Relaxed structures: P-3m1 La2O3(0001) on Cmcm La3TaO7(110)

4 cells of La2O3(0001) on 1 of La3TaO7(110), with [1-100] along [1-10]; the film is strained by −0.9% and −1.3% in the plane and +1.6% along its normal. The learned potential PET-MAD placed the film on the substrate, for up to three pairs of terminations. DFT then relaxed up to 6 Å on each side of the interface, with the rest of the substrate held and the rest of the film rigid, and the same atoms of each slab alone.

The interface (42 La, 78 O and 6 Ta atoms), relaxed in r2SCAN+rVV10:
126
Lattice="6.7355 0 0 0 7.7489 0 0 0 50.4" pbc="T T F"
La 0.929 7.46 7.01
O 6.369 5.897 7.299
O 6.348 1.553 7.501
La 4.2 2.221 7.543
O 3.185 0.122 7.81
O 2.893 4.067 7.879
O 1.021 7.399 9.431
La 5.823 5.717 9.483
O 2.501 1.979 9.552
O 4.817 3.411 9.603
Ta 2.958 0.047 9.811
Ta 2.781 3.961 9.774
La 6.725 1.91 9.892
O 0.909 4.203 10.009
O 4.858 0.313 10.08
O 3.28 5.848 10.103
O 2.607 0.252 11.729
O 2.892 3.675 11.783
O 6.103 5.85 11.881
O 6.365 1.937 12.228
La 1.692 5.812 12.423
La 5.055 0 12.879
La 5.055 3.875 12.879
La 1.682 1.937 13.335
O 3.745 5.812 13.53
O 3.96 1.937 13.849
O 0.796 4.141 14.065
O 0.796 7.482 14.065
O 0.15 1.937 15.596
O 5.224 4.141 15.62
O 5.224 7.482 15.62
La 3.366 5.812 15.835
Ta 0.423 0 16.001
Ta 0.423 3.875 16.001
La 4.216 1.937 16.167
O 2.358 0.267 16.382
O 2.358 3.608 16.382
O 0.696 5.812 16.406
O 0.05 0.267 17.937
O 0.05 3.608 17.937
O 3.622 5.812 18.152
O 3.837 1.937 18.472
La 5.9 5.812 18.666
La 2.527 0 19.123
La 2.527 3.875 19.123
La 5.89 1.937 19.579
O 1.176 5.848 19.865
O 1.487 1.938 20.137
O 4.902 4.125 20.168
O 4.728 7.527 20.288
O 2.679 4.202 21.79
O 4.292 1.97 21.871
O 6.659 0.372 22.113
Ta 4.575 3.952 22.082
La 0.879 5.866 22.162
Ta 4.774 0.101 22.295
O 6.528 3.54 22.429
O 2.781 7.369 22.424
La 1.778 1.893 22.519
O 5.077 5.839 22.516
O 4.225 3.799 24.026
O 4.72 0.219 24.251
O 1.174 5.521 24.614
La 3.424 5.981 24.601
O 1.262 2.034 24.797
La 6.418 3.685 24.819
O 5.43 5.647 26.405
O 2.659 7.436 26.536
O 5.916 2.381 26.8
La 4.871 0.292 26.975
La 1.556 1.777 27.003
O 2.391 3.989 26.956
La 1.064 5.833 27.224
La 4.509 4.027 27.812
O 0.138 0.01 28.555
O 3.643 1.772 28.613
O 0.085 4.305 29.012
O 3.518 5.931 29.107
La 2.476 0.127 30.288
La 5.797 2.075 30.341
La 2.274 4.119 30.383
La 5.734 5.994 30.402
O 1.273 2.073 30.972
O 4.592 3.951 30.951
O 4.657 0.221 31.081
O 1.258 6.032 31.103
O 2.392 0.171 32.826
O 5.76 2.109 32.826
O 2.392 4.046 32.826
O 5.76 5.983 32.826
La 4.633 0.171 33.502
La 1.265 2.108 33.502
La 4.633 4.045 33.502
La 1.265 5.983 33.502
O 0.145 0.171 35.022
O 3.512 2.108 35.022
O 0.145 4.045 35.022
O 3.512 5.983 35.022
La 2.391 0.171 36.543
La 5.758 2.108 36.543
La 2.391 4.046 36.543
La 5.758 5.983 36.543
O 4.632 0.171 37.22
O 1.264 2.108 37.22
O 4.632 4.045 37.22
O 1.264 5.983 37.22
O 2.392 0.173 38.987
O 5.76 2.11 38.987
O 2.392 4.047 38.987
O 5.76 5.984 38.987
La 4.637 0.17 39.675
La 1.269 2.107 39.675
La 4.637 4.044 39.675
La 1.269 5.982 39.675
O 0.146 0.178 41.193
O 3.513 2.115 41.193
O 0.146 4.053 41.193
O 3.513 5.99 41.193
La 2.401 0.17 42.744
La 5.768 2.107 42.744
La 2.401 4.045 42.744
La 5.768 5.982 42.744
O 4.642 0.171 43.401
O 1.274 2.108 43.401
O 4.642 4.045 43.401
O 1.274 5.983 43.401

The strained slab of P-3m1 La2O3(0001) alone (24 La and 36 O atoms), relaxed in r2SCAN+rVV10:
60
Lattice="6.7355 0 0 0 7.7489 0 0 0 30.24" pbc="T T F"
O 2.39 0.178 6.776
O 5.757 2.115 6.776
O 2.39 4.053 6.776
O 5.757 5.99 6.776
La 4.632 0.178 7.414
La 1.264 2.115 7.414
La 4.632 4.053 7.414
La 1.264 5.99 7.414
O 0.149 0.178 8.946
O 3.517 2.115 8.946
O 0.149 4.052 8.946
O 3.517 5.989 8.946
La 2.398 0.177 10.458
La 5.766 2.114 10.458
La 2.398 4.052 10.458
La 5.766 5.989 10.458
O 4.64 0.177 11.138
O 1.272 2.115 11.138
O 4.64 4.052 11.138
O 1.272 5.989 11.138
O 2.4 0.177 12.924
O 5.768 2.115 12.924
O 2.4 4.052 12.924
O 5.768 5.989 12.924
La 4.641 0.177 13.6
La 1.273 2.114 13.6
La 4.641 4.051 13.6
La 1.273 5.989 13.6
O 0.153 0.177 15.119
O 3.521 2.114 15.119
O 0.153 4.051 15.119
O 3.521 5.988 15.119
La 2.399 0.177 16.64
La 5.767 2.114 16.64
La 2.399 4.051 16.64
La 5.767 5.989 16.64
O 4.64 0.177 17.317
O 1.273 2.114 17.317
O 4.64 4.051 17.317
O 1.273 5.988 17.317
O 2.401 0.179 19.084
O 5.768 2.116 19.084
O 2.401 4.053 19.084
O 5.768 5.99 19.084
La 4.645 0.176 19.773
La 1.277 2.113 19.773
La 4.645 4.05 19.773
La 1.277 5.987 19.773
O 0.154 0.184 21.29
O 3.522 2.121 21.29
O 0.154 4.059 21.29
O 3.522 5.996 21.29
La 2.409 0.176 22.841
La 5.777 2.113 22.841
La 2.409 4.051 22.841
La 5.777 5.988 22.841
O 4.65 0.177 23.499
O 1.282 2.114 23.499
O 4.65 4.051 23.499
O 1.282 5.988 23.499

The interface (42 La, 78 O and 6 Ta atoms), relaxed in r2SCAN+rVV10:
126
Lattice="6.7355 0 0 0 7.7489 0 0 0 51.84" pbc="T T F"
O 2.303 1.428 6.657
La 1.176 0.002 7.665
La 4.007 2.03 7.917
O 6.221 1.352 8.298
O 3.35 7.594 8.7
O 3.652 4.165 8.809
O 2.603 1.977 10.131
O 1.033 7.422 10.162
O 1.021 4.251 10.326
La 5.808 5.769 10.351
Ta 2.973 0.011 10.606
La 6.647 1.972 10.616
Ta 2.922 3.9 10.556
O 4.886 0.261 11.003
O 3.245 5.852 11.002
O 4.926 3.628 11.065
O 2.577 0.291 12.508
O 2.667 3.633 12.531
O 6.131 5.842 12.557
O 6.365 1.937 12.971
La 1.692 5.812 13.166
La 5.055 0 13.622
La 5.055 3.875 13.622
La 1.682 1.937 14.078
O 3.745 5.812 14.273
O 3.96 1.937 14.592
O 0.796 4.141 14.808
O 0.796 7.482 14.808
O 0.15 1.937 16.339
O 5.224 4.141 16.363
O 5.224 7.482 16.363
La 3.366 5.812 16.577
Ta 0.423 0 16.744
Ta 0.423 3.875 16.744
La 4.216 1.937 16.91
O 2.358 0.267 17.125
O 2.358 3.608 17.125
O 0.696 5.812 17.149
O 0.05 0.267 18.68
O 0.05 3.608 18.68
O 3.622 5.812 18.895
O 3.837 1.937 19.214
La 5.9 5.812 19.409
La 2.527 0 19.865
La 2.527 3.875 19.865
La 5.89 1.937 20.322
O 1.169 5.764 20.583
O 1.454 1.956 20.926
O 4.98 4.165 20.995
O 4.926 7.514 20.976
O 2.648 7.49 22.364
O 4.337 1.97 22.53
O 2.699 4.108 22.529
Ta 4.654 0.004 22.938
Ta 4.607 3.89 22.894
La 0.924 5.835 22.879
La 1.796 1.852 23.13
O 6.542 0.37 23.223
O 6.549 3.52 23.299
O 4.993 5.845 23.339
O 3.784 0.252 24.648
O 4.296 3.778 24.861
O 1.407 5.173 25.161
La 3.526 5.916 25.663
La 6.466 3.816 25.77
O 5.546 5.594 26.77
O 6.609 3.38 28.229
O 3.069 5.606 28.218
O 3.179 1.646 28.423
La 5.414 5.497 28.969
La 2.067 3.594 29.13
O 6.533 7.517 29.093
La 5.333 1.689 29.237
La 2.091 7.495 29.197
O 4.292 3.604 30.543
O 1.075 5.337 30.649
O 1.053 1.859 30.727
O 4.06 7.49 30.681
La 6.536 7.475 32.113
La 3.144 1.663 32.206
La 6.61 3.615 32.178
La 3.18 5.546 32.178
O 5.437 1.65 32.787
O 5.444 5.566 32.817
O 2.084 3.617 32.924
O 1.997 7.468 32.851
O 3.185 1.67 34.64
O 6.552 3.607 34.64
O 3.185 5.545 34.64
O 6.552 7.482 34.64
La 5.425 1.67 35.316
La 2.058 3.607 35.316
La 5.425 5.544 35.316
La 2.058 7.481 35.316
O 0.937 1.67 36.836
O 4.305 3.607 36.836
O 0.937 5.544 36.836
O 4.305 7.481 36.836
La 3.183 1.67 38.357
La 6.551 3.607 38.357
La 3.183 5.544 38.357
La 6.551 7.482 38.357
O 5.425 1.67 39.034
O 2.057 3.607 39.034
O 5.425 5.544 39.034
O 2.057 7.481 39.034
O 3.185 1.671 40.801
O 6.553 3.609 40.801
O 3.185 5.546 40.801
O 6.553 7.483 40.801
La 5.429 1.669 41.489
La 2.062 3.606 41.489
La 5.429 5.543 41.489
La 2.062 7.48 41.489
O 0.938 1.677 43.007
O 4.306 3.614 43.007
O 0.938 5.551 43.007
O 4.306 7.489 43.007
La 3.193 1.669 44.558
La 6.561 3.606 44.558
La 3.193 5.543 44.558
La 6.561 7.481 44.558
O 5.435 1.67 45.215
O 2.067 3.607 45.215
O 5.435 5.544 45.215
O 2.067 7.481 45.215

The interface (42 La, 78 O and 6 Ta atoms), relaxed in r2SCAN+rVV10:
126
Lattice="6.7355 0 0 0 7.7489 0 0 0 53.76" pbc="T T F"
O 2.215 6.614 7.316
La 3.994 5.746 8.245
La 1.134 7.738 8.729
O 6.074 6.452 8.956
O 3.242 7.333 9.773
O 3.622 4.261 9.87
O 0.943 7.537 11.242
O 2.471 1.951 11.27
O 0.991 4.189 11.417
La 5.865 5.791 11.36
Ta 2.91 3.84 11.626
Ta 2.94 0.029 11.668
La 6.596 2.006 11.802
O 4.851 0.316 12.003
O 4.888 3.607 12.144
O 3.149 5.845 12.094
O 2.59 0.274 13.587
O 2.652 3.614 13.602
O 6.13 5.863 13.668
O 6.365 1.937 14.045
La 1.692 5.812 14.24
La 5.055 0 14.696
La 5.055 3.875 14.696
La 1.682 1.937 15.152
O 3.745 5.812 15.347
O 3.96 1.937 15.666
O 0.796 4.141 15.882
O 0.796 7.482 15.882
O 0.15 1.937 17.413
O 5.224 4.141 17.437
O 5.224 7.482 17.437
La 3.366 5.812 17.652
Ta 0.423 0 17.818
Ta 0.423 3.875 17.818
La 4.216 1.937 17.984
O 2.358 0.267 18.199
O 2.358 3.608 18.199
O 0.696 5.812 18.223
O 0.05 0.267 19.754
O 0.05 3.608 19.754
O 3.622 5.812 19.97
O 3.837 1.937 20.289
La 5.9 5.812 20.483
La 2.527 0 20.94
La 2.527 3.875 20.94
La 5.89 1.937 21.396
O 1.154 5.766 21.715
O 1.452 2.005 21.952
O 4.921 7.492 22.018
O 4.985 4.145 22.098
O 2.684 7.487 23.404
O 4.44 1.97 23.581
O 2.749 4.163 23.747
La 1.016 5.878 23.911
Ta 4.658 3.883 24.015
Ta 4.666 7.686 23.982
O 6.573 0.318 24.223
La 1.744 1.883 24.258
O 5.091 5.822 24.385
O 6.65 3.672 24.47
O 3.802 0.343 25.669
O 4.408 3.445 25.979
O 1.476 2.419 26.662
La 6.49 3.768 26.942
La 3.515 1.74 27.392
O 5.588 2.269 28.43
O 6.437 5.143 29.263
O 3.058 7.409 29.371
O 2.985 3.183 29.592
La 1.904 5.221 30.239
La 5.197 7.039 30.164
La 5.244 3.229 30.426
La 1.856 1.341 30.552
O 6.291 1.144 30.957
O 4.214 5.391 31.607
O 0.914 3.546 31.826
O 1.076 6.76 31.838
O 3.705 1.366 31.995
La 6.282 1.318 33.395
La 6.448 5.215 33.392
La 2.976 7.128 33.428
La 2.927 3.236 33.463
O 5.219 3.286 34.001
O 1.766 1.316 34.107
O 5.25 7.128 34.064
O 1.884 5.19 34.195
O 6.34 1.319 35.906
O 2.972 3.256 35.906
O 6.34 5.194 35.906
O 2.972 7.131 35.906
La 1.845 1.319 36.582
La 5.212 3.256 36.582
La 1.845 5.193 36.582
La 5.212 7.13 36.582
O 4.092 1.319 38.102
O 0.724 3.256 38.102
O 4.092 5.193 38.102
O 0.724 7.13 38.102
La 6.338 1.319 39.622
La 2.97 3.256 39.622
La 6.338 5.193 39.622
La 2.97 7.131 39.622
O 1.844 1.319 40.299
O 5.212 3.256 40.299
O 1.844 5.193 40.299
O 5.212 7.13 40.299
O 6.34 1.321 42.066
O 2.972 3.258 42.066
O 6.34 5.195 42.066
O 2.972 7.132 42.066
La 1.849 1.318 42.755
La 5.216 3.255 42.755
La 1.849 5.192 42.755
La 5.216 7.129 42.755
O 4.093 1.326 44.272
O 0.725 3.263 44.272
O 4.093 5.2 44.272
O 0.725 7.138 44.272
La 6.348 1.318 45.823
La 2.98 3.255 45.823
La 6.348 5.193 45.823
La 2.98 7.13 45.823
O 1.854 1.319 46.481
O 5.222 3.256 46.481
O 1.854 5.193 46.481
O 5.222 7.13 46.481
